Relaxed structures: P31c Ge3N4(10-10) on I-42d CuInS2(101)

2 cells of Ge3N4(10-10) on 3 of CuInS2(101), with [1-21-3] along [1-3-1]; the film is strained by +4.4% and +0.5% in the plane and −1.5% along its normal. The learned potential PET-MAD placed the film on the substrate, for up to three pairs of terminations. DFT then relaxed up to 6 Å on each side of the interface, with the rest of the substrate held and the rest of the film rigid, and the same atoms of each slab alone.

The strained slab of P31c Ge3N4(10-10) alone (72 Ge and 96 N atoms), relaxed in r2SCAN+rVV10:
168
Lattice="8.2456 6.1944 0 -8.2456 6.1944 0 0 0 33.6" pbc="T T F"
Ge -3.226 4.458 6.941
Ge 5.02 4.458 6.94
N -3.015 2.654 7.059
N -3.015 8.849 7.059
N -0.016 1.951 7.187
N -0.016 8.145 7.187
N -4.975 4.303 7.442
N 3.27 4.304 7.442
Ge -1.649 1.511 7.542
N -2.377 5.909 7.488
N 5.868 5.909 7.488
Ge -1.649 7.706 7.542
N -5.674 7.336 7.846
N 2.572 7.336 7.846
Ge -4.605 8.736 8.071
Ge 3.64 8.735 8.072
Ge -5.466 5.676 8.602
Ge 2.779 5.676 8.602
Ge 0.868 1.442 8.663
Ge 0.868 7.636 8.663
N -7.144 5.793 9.337
N 1.102 5.793 9.337
Ge -2.386 5.745 9.399
Ge 5.86 5.745 9.398
N -1.603 1.218 9.486
N -1.603 7.412 9.486
N -1.497 4.212 9.842
N -4.102 8.861 9.834
N 4.144 8.861 9.834
N -1.497 10.406 9.842
N -4.125 5.681 9.868
N 4.12 5.681 9.868
N 1.206 2.801 9.975
N 1.206 8.995 9.975
Ge 0.3 4.425 10.299
Ge 0.3 10.62 10.299
Ge -2.369 2.648 10.381
Ge -2.369 8.843 10.381
Ge 2.746 2.63 10.989
Ge 2.746 8.824 10.989
Ge -4.497 5.708 11.624
Ge 3.749 5.708 11.624
N -5.44 4.185 12.007
N 2.806 4.185 12.007
N -5.407 7.276 12.014
N 2.839 7.276 12.014
N 0.001 4.774 12.131
N 0.001 10.969 12.131
N -2.317 2.744 12.217
N -2.317 8.939 12.217
N -2.883 5.837 12.533
N 5.363 5.837 12.533
Ge -1.69 4.413 12.796
Ge -1.69 10.608 12.796
Ge 1.441 4.411 13.236
Ge 1.441 10.605 13.236
Ge -2.682 7.509 13.364
Ge 5.563 7.509 13.364
Ge -5.813 7.51 13.802
Ge 2.433 7.51 13.802
N 1.239 2.738 14.063
N 1.239 8.932 14.063
N -6.438 5.84 14.381
N 1.808 5.84 14.381
N -4.121 7.873 14.466
N 4.124 7.873 14.466
N -1.314 1.087 14.59
N -1.281 4.178 14.582
N -1.314 7.281 14.59
N -1.281 10.373 14.582
Ge -0.35 2.612 15.01
Ge -0.35 8.807 15.01
Ge -1.383 5.712 15.611
Ge 6.863 5.712 15.611
Ge -6.489 5.712 16.223
Ge 1.756 5.712 16.223
Ge -3.866 7.506 16.256
Ge 4.38 7.506 16.256
N -3.022 5.84 16.481
N 5.223 5.84 16.481
N 0.016 2.619 16.801
N 2.619 4.18 16.808
N 0.016 5.716 16.799
N -5.628 7.278 16.791
N 2.617 7.278 16.791
N 0.016 8.813 16.801
N 2.619 10.374 16.808
N 0.016 11.911 16.799
N -3.021 2.741 17.119
N -3.021 8.936 17.119
Ge -3.864 4.409 17.344
Ge 4.382 4.409 17.344
Ge 1.756 2.615 17.376
Ge 1.756 8.81 17.376
Ge -1.381 2.616 17.988
Ge -1.381 8.81 17.988
Ge -0.352 5.71 18.589
Ge -0.352 11.904 18.589
N -1.284 1.082 19.015
N -1.317 4.185 19.008
N -1.284 7.276 19.015
N -1.317 10.38 19.008
N -4.122 4.774 19.132
N 4.124 4.774 19.132
N 1.806 2.744 19.218
N 1.806 8.939 19.218
N -7.006 5.837 19.534
N 1.24 5.837 19.534
Ge -5.813 4.413 19.797
Ge 2.433 4.413 19.797
Ge -2.682 4.411 20.237
Ge 5.564 4.411 20.237
Ge 1.441 1.315 20.365
Ge 1.441 7.509 20.365
Ge -1.69 1.315 20.803
Ge -1.69 7.51 20.803
N -2.883 2.738 21.064
N -2.883 8.932 21.064
N -2.315 5.84 21.383
N 5.93 5.84 21.383
N 0.001 1.679 21.467
N 0.001 7.873 21.467
N -5.404 4.178 21.584
N 2.842 4.178 21.584
N -5.437 7.281 21.591
N 2.809 7.281 21.591
Ge -4.497 8.804 21.969
Ge 3.748 8.804 21.969
Ge -5.499 5.726 22.608
Ge 2.747 5.726 22.608
Ge -2.37 5.748 23.215
Ge 5.875 5.748 23.215
Ge 0.296 1.323 23.3
Ge 0.296 7.517 23.3
N -7.045 5.889 23.617
N 1.201 5.889 23.617
N -4.125 8.791 23.73
N 4.121 8.791 23.73
N -4.103 5.78 23.766
N 4.143 5.78 23.766
N -1.502 7.31 23.763
N 6.744 7.31 23.763
N -1.602 4.323 24.105
N -1.602 10.517 24.105
Ge -2.382 2.657 24.18
Ge -2.382 8.851 24.18
N 1.092 2.692 24.272
N 1.092 8.886 24.272
Ge 0.879 4.537 24.945
Ge 0.879 10.732 24.945
Ge 2.779 2.581 24.987
Ge 2.779 8.775 24.987
Ge -4.604 5.636 25.523
Ge 3.642 5.636 25.523
N 2.581 4.235 25.761
N 2.581 10.43 25.761
Ge -1.652 4.604 26.045
Ge -1.651 10.798 26.045
N -2.361 2.797 26.105
N -2.36 8.991 26.105
N -4.979 7.405 26.161
N 3.266 7.405 26.161
N -0.026 5.048 26.405
N -0.026 11.243 26.405
N -3.02 5.735 26.567
N 5.226 5.735 26.567
Ge -3.22 7.545 26.622
Ge 5.025 7.545 26.622

The interface (30 Cu, 72 Ge, 30 In, 96 N and 60 S atoms), relaxed in r2SCAN+rVV10:
288
Lattice="8.2456 6.1944 0 -8.2456 6.1944 0 0 0 60.48" pbc="T T F"
S -4.144 5.666 7.656
S 1.353 5.666 7.656
S 6.85 5.666 7.656
S -1.138 3.288 8.857
S 4.359 3.288 8.857
In -5.107 7.411 8.94
In 0.39 7.411 8.94
In 5.887 7.411 8.94
S 1.611 9.483 8.857
In -2.731 5.019 9.521
In 2.766 5.019 9.521
In 0.017 11.214 9.521
S -6.98 7.021 10.438
S -1.483 7.021 10.438
S 4.014 7.021 10.438
Cu -0.102 2.672 10.796
Cu -2.851 8.867 10.796
Cu 2.646 8.867 10.796
S -4.26 4.461 11.44
S 1.237 4.461 11.44
S -1.512 10.655 11.44
Cu -5.479 6.309 12.042
Cu 0.018 6.309 12.042
Cu 5.515 6.309 12.042
S -1.388 1.922 12.552
S -4.137 8.117 12.552
S 1.36 8.117 12.552
In -2.748 3.852 13.3
In 2.748 3.852 13.3
In 0 10.046 13.3
S -6.712 5.705 13.916
S -1.215 5.705 13.916
S 4.282 5.705 13.916
In 0 1.364 14.531
In -2.748 7.559 14.531
In 2.748 7.559 14.531
S -4.123 3.289 15.29
S 1.374 3.289 15.29
S -1.374 9.483 15.29
Cu -5.497 5.071 15.763
Cu 0 5.071 15.763
Cu 5.497 5.071 15.763
S -4.282 6.925 16.379
S 1.215 6.925 16.379
S 6.712 6.925 16.379
Cu -2.748 2.584 16.995
Cu 2.748 2.584 16.995
Cu 0 8.778 16.995
S -1.374 4.367 17.468
S 4.123 4.367 17.468
S 1.374 10.561 17.468
In 0 0.097 18.226
In -2.748 6.291 18.226
In 2.749 6.291 18.226
S 1.534 1.95 18.842
S -1.215 8.144 18.842
S 4.282 8.144 18.842
In 0 3.803 19.458
In -2.748 9.998 19.458
In 2.748 9.998 19.458
S -4.123 5.728 20.217
S 1.374 5.728 20.217
S 6.871 5.728 20.217
Cu -5.497 7.51 20.689
Cu 0 7.51 20.689
Cu 5.497 7.51 20.689
S -1.534 3.17 21.305
S 3.963 3.17 21.305
S 1.215 9.364 21.305
Cu -2.748 5.023 21.921
Cu 2.748 5.023 21.921
Cu 0 11.217 21.921
S -6.871 6.806 22.394
S -1.374 6.806 22.394
S 4.123 6.806 22.394
In 0 2.536 23.153
In -2.748 8.73 23.153
In 2.748 8.73 23.153
S -3.963 4.389 23.768
S 1.534 4.389 23.768
S -1.215 10.584 23.768
In -5.497 6.243 24.384
In 0 6.243 24.384
In 5.497 6.243 24.384
S -1.374 1.972 25.143
S -4.123 8.167 25.143
S 1.374 8.167 25.143
Cu -2.748 3.755 25.616
Cu 2.748 3.755 25.616
Cu 0 9.95 25.616
S -7.031 5.609 26.232
S -1.534 5.609 26.232
S 3.963 5.609 26.232
Cu 0.046 1.304 26.822
Cu -2.749 7.454 26.845
Cu 2.791 7.485 26.8
S -1.343 9.222 27.281
S 4.115 9.276 27.3
S 1.397 3.072 27.387
In 5.419 4.838 28.095
In -0.036 4.967 28.125
In -5.408 5.062 28.058
S 6.859 6.791 28.476
S 1.556 6.806 28.625
S -4.002 7.001 28.734
In 0.258 8.841 29.13
In -2.903 2.39 29.372
In 2.684 2.587 29.508
Cu -8.003 6.143 29.83
S -1.636 4.479 30.021
S 1.594 10.648 30.115
S 4.153 4.452 30.247
Cu 3.068 6.437 30.156
Cu -2.354 6.57 30.187
S 0.582 1.993 30.737
S -1.246 8.31 30.988
S 4.249 7.832 31.381
Cu -4.508 3.554 32.143
Cu -2.161 4.463 32.119
Cu 4.815 4.568 32.298
Ge -0.069 7.846 32.837
Ge 0.252 1.627 32.89
N -4.869 4.972 33.336
N -7.836 5.99 33.285
N 0.345 6.028 33.271
N 3.379 5.142 33.477
N -1.496 1.462 33.62
Ge 1.656 4.816 33.701
N 0.905 9.172 33.654
Ge 1.637 10.927 33.681
N 1.022 3.032 33.755
N -1.682 7.602 33.783
N 5.912 4.51 34.034
N -2.242 4.487 34.054
Ge 7.074 5.914 34.266
Ge -1.159 5.937 34.376
Ge -1.973 2.777 34.809
Ge -2.065 9.032 34.848
Ge -4.041 4.671 34.966
Ge 4.088 4.712 35.112
Ge 1.022 9.004 35.514
Ge 1.076 2.846 35.584
N -3.657 2.885 35.582
N 1.873 10.703 35.643
N 1.919 4.549 35.709
N -3.719 9.117 35.652
N 7.569 5.954 36.048
N -0.662 2.828 36.101
N -0.638 5.93 36.114
N -6.296 7.499 36.066
N 1.946 7.527 36.069
N -0.694 9.035 36.091
N -3.608 6.081 36.194
N 4.606 6.102 36.278
Ge -7.174 5.929 36.59
Ge 1.106 5.954 36.621
Ge -4.518 7.709 36.552
Ge 3.732 7.743 36.55
Ge -2.058 5.923 37.238
Ge 6.192 5.928 37.229
Ge -1.05 9.014 37.85
Ge -1.054 2.814 37.853
N -2.003 7.485 38.244
N 6.243 7.485 38.244
N -1.97 4.381 38.251
N -1.97 10.575 38.251
N -4.808 8.074 38.368
N 3.438 8.074 38.368
N -7.125 6.044 38.454
N 1.12 6.044 38.454
N 0.554 2.942 38.77
N 0.554 9.136 38.77
Ge 1.747 1.518 39.033
Ge 1.747 7.713 39.033
Ge -3.368 7.71 39.473
Ge 4.878 7.71 39.473
Ge 0.755 4.614 39.601
Ge 0.755 10.808 39.601
Ge -2.376 4.615 40.039
Ge 5.87 4.615 40.039
N -3.569 6.037 40.3
N 4.676 6.037 40.3
N -3.001 2.945 40.619
N -3.001 9.14 40.619
N -0.684 4.978 40.703
N -0.684 11.172 40.703
N 2.123 4.386 40.827
N -6.089 7.478 40.82
N 2.156 7.478 40.82
N 2.123 10.58 40.827
Ge -5.159 5.912 41.247
Ge 3.087 5.912 41.247
Ge 2.054 2.817 41.849
Ge 2.054 9.011 41.849
Ge -3.052 2.817 42.46
Ge -0.429 4.611 42.493
Ge -3.052 9.011 42.46
Ge -0.429 10.806 42.493
N 0.415 2.945 42.718
N 0.415 9.139 42.718
N 3.453 2.821 43.036
N -2.191 4.383 43.028
N -4.792 5.918 43.038
N 3.453 5.918 43.038
N -2.19 7.479 43.045
N 6.056 7.479 43.045
N 3.453 9.016 43.036
N -2.191 10.577 43.028
N -7.83 6.04 43.356
N 0.416 6.04 43.356
Ge -0.427 1.514 43.581
Ge -3.053 5.914 43.613
Ge 5.193 5.914 43.613
Ge -0.427 7.708 43.581
Ge -6.189 5.915 44.226
Ge 2.056 5.915 44.226
Ge 3.085 2.815 44.826
Ge 3.085 9.009 44.826
N -6.125 7.485 45.245
N 2.12 7.485 45.245
N 2.153 4.381 45.253
N 2.153 10.575 45.253
N -0.685 1.879 45.37
N -0.685 8.074 45.37
N -3.003 6.044 45.455
N 5.243 6.044 45.455
N -3.569 2.942 45.771
N -3.569 9.136 45.771
Ge -2.376 7.713 46.034
Ge 5.87 7.713 46.034
Ge 0.755 1.516 46.474
Ge 0.755 7.71 46.474
Ge -3.368 4.614 46.602
Ge 4.878 4.614 46.602
Ge 1.747 4.615 47.041
Ge 1.747 10.809 47.041
N -7.692 6.037 47.301
N 0.554 6.037 47.301
N 1.122 2.945 47.62
N 1.122 9.14 47.62
N -4.807 4.978 47.704
N 3.438 4.978 47.704
N -2 4.386 47.828
N -1.967 7.478 47.821
N 6.279 7.478 47.821
N -2 10.58 47.828
Ge -1.06 5.909 48.207
Ge 7.185 5.909 48.207
Ge -2.062 2.83 48.845
Ge -2.062 9.025 48.845
Ge 1.067 2.853 49.452
Ge -4.512 4.622 49.537
Ge 3.733 4.622 49.537
Ge 1.067 9.047 49.452
N -3.608 2.994 49.855
N -3.608 9.188 49.855
N -0.665 2.885 50.003
N 1.935 4.415 50
N -0.688 5.896 49.967
N 7.558 5.896 49.967
N -0.665 9.079 50.003
N 1.935 10.609 50
N 1.835 1.428 50.343
N 1.835 7.622 50.343
Ge -7.191 5.956 50.418
Ge 1.055 5.956 50.418
N -3.717 5.991 50.509
N 4.529 5.991 50.509
Ge -2.029 5.88 51.224
Ge 6.216 5.88 51.224
Ge -3.929 7.837 51.182
Ge 4.316 7.837 51.182
Ge -1.167 2.741 51.761
Ge -1.167 8.936 51.761
N -2.227 7.535 51.998
N 6.018 7.535 51.998
Ge 1.786 1.709 52.282
N -7.169 6.096 52.342
N 1.077 6.096 52.342
Ge 1.786 7.903 52.282
N -1.542 4.51 52.399
N -1.542 10.704 52.399
N -4.835 8.348 52.642
N 3.411 8.348 52.642
N 0.417 2.84 52.805
N 0.417 9.034 52.805
Ge 0.217 4.65 52.859
Ge 0.217 10.844 52.859
